Relaxed structures: In0.6875Ga0.3125As/InAs0.25P0.75 on In0.625Al0.375As(001)

Each layer is strained to the substrate's lattice, and an alloy is one quasirandom cell.

A superlattice of the two layers (As30Ga6In42P18), relaxed in r2SCAN:
96
Lattice="8.3835 0 0 0 8.3835 0 0 0 35.7538" pbc="T T T"
Ga 4.192 0.007 0.688
In 4.201 4.182 0.685
In 8.377 4.226 0.728
In 0.007 8.354 0.776
As 2.231 0.003 2.195
As 6.159 0.014 2.18
As 2.111 4.194 2.236
As 6.275 4.182 2.242
In 6.235 6.296 3.739
In 2.142 2.098 3.781
In 6.243 2.092 3.788
In 2.157 6.29 3.777
As 8.368 6.3 5.232
As 0.002 2.087 5.286
As 4.191 2.204 5.417
As 4.219 6.192 5.385
Ga 4.214 4.217 6.847
In 8.36 4.217 6.818
In 4.213 8.374 6.827
In 8.356 8.362 6.816
As 6.184 4.193 8.345
As 2.197 4.291 8.257
As 2.092 8.288 8.318
As 6.284 0.003 8.407
In 2.127 2.105 9.718
Ga 6.244 2.098 9.732
Ga 2.135 6.287 9.708
Ga 6.253 6.288 9.722
As 0.005 6.264 11
As 8.282 2.119 11.086
As 4.192 6.372 11.126
As 4.282 2.006 11.213
In 4.205 4.212 12.633
In 8.367 4.216 12.62
Ga 4.217 8.359 12.613
In 8.366 8.36 12.576
As 2.188 8.382 14.028
As 6.202 8.357 14.073
As 2.09 4.189 14.153
As 6.291 4.208 14.177
In 2.115 2.06 15.662
In 6.27 2.07 15.657
In 2.108 6.319 15.657
In 6.277 6.305 15.696
As 4.197 2.097 17.236
As 8.38 2.078 17.2
As 0.008 6.301 17.221
As 4.185 6.281 17.235
In 8.342 0.005 18.781
In 0.003 4.182 18.77
In 4.189 4.195 18.798
In 4.232 8.375 18.771
P 6.29 4.194 20.245
P 2.093 4.193 20.252
As 2.101 8.38 20.272
P 6.281 8.377 20.272
In 6.249 2.101 21.711
In 6.288 6.278 21.73
In 2.137 2.14 21.754
In 2.095 6.242 21.769
P 4.203 2.102 23.235
As 8.373 2.099 23.233
P 4.201 6.278 23.203
P 8.374 6.279 23.204
In 4.198 4.205 24.683
In 8.378 4.243 24.719
In -0.001 8.327 24.713
In 4.193 8.367 24.675
P 2.103 4.217 26.147
P 6.28 4.217 26.148
P 2.103 8.355 26.155
P 6.281 8.355 26.157
In 2.092 2.099 27.567
In 6.29 2.105 27.559
In 6.286 6.274 27.645
In 2.097 6.281 27.654
As 4.197 2.113 29.108
As 8.378 2.12 29.122
P 4.198 6.269 29.097
P 8.377 6.261 29.115
In 4.194 4.245 30.631
In 4.233 8.33 30.564
In 8.339 8.337 30.579
In 8.382 4.237 30.678
P 2.123 4.223 32.122
P 6.262 4.218 32.125
As 2.102 8.359 32.059
P 6.278 8.358 32.065
In 2.16 2.111 33.55
In 6.228 2.069 33.517
In 2.118 6.281 33.63
In 6.267 6.316 33.592
As 8.379 2.088 34.999
P 8.375 6.3 35.029
P 4.201 1.992 35.076
P 4.202 6.391 35.108
